Relaxed point defects in Pd5Ga3 (Pbam)

Each is one defect in a periodic cell, named by the atoms that it adds and removes. Nearby atoms may have rearranged, and its site needn't be the most stable one. Unless it was free, the lattice is the bulk crystal's, which may come from another functional.

One interstitial H atom (Ga6HPd10), relaxed in r2SCAN with the lattice free:
17
Lattice="0.0023 0.0028 4.0506 5.503 0.0968 0.0031 0.1881 10.6334 0.0073" pbc="T T T"
Pd 1.726 1.127 1.999
Ga 4.666 1.558 1.997
Ga 1.973 3.782 2
Pd 4.628 4.375 2.009
Pd 1.28 6.465 2.008
Ga 3.783 6.98 2.008
Ga 1.011 9.082 2.005
Pd 3.986 9.589 2.007
H 4.4 3.866 3.93
Ga 2.787 0.066 4.024
Pd 3.227 2.556 4.03
Pd 0.487 2.792 4.03
Ga 0.406 5.349 4.034
Pd 3.018 5.458 4.037
Pd 5.146 7.823 4.033
Pd 2.388 8.279 4.032
Pd 0.228 10.57 4.028
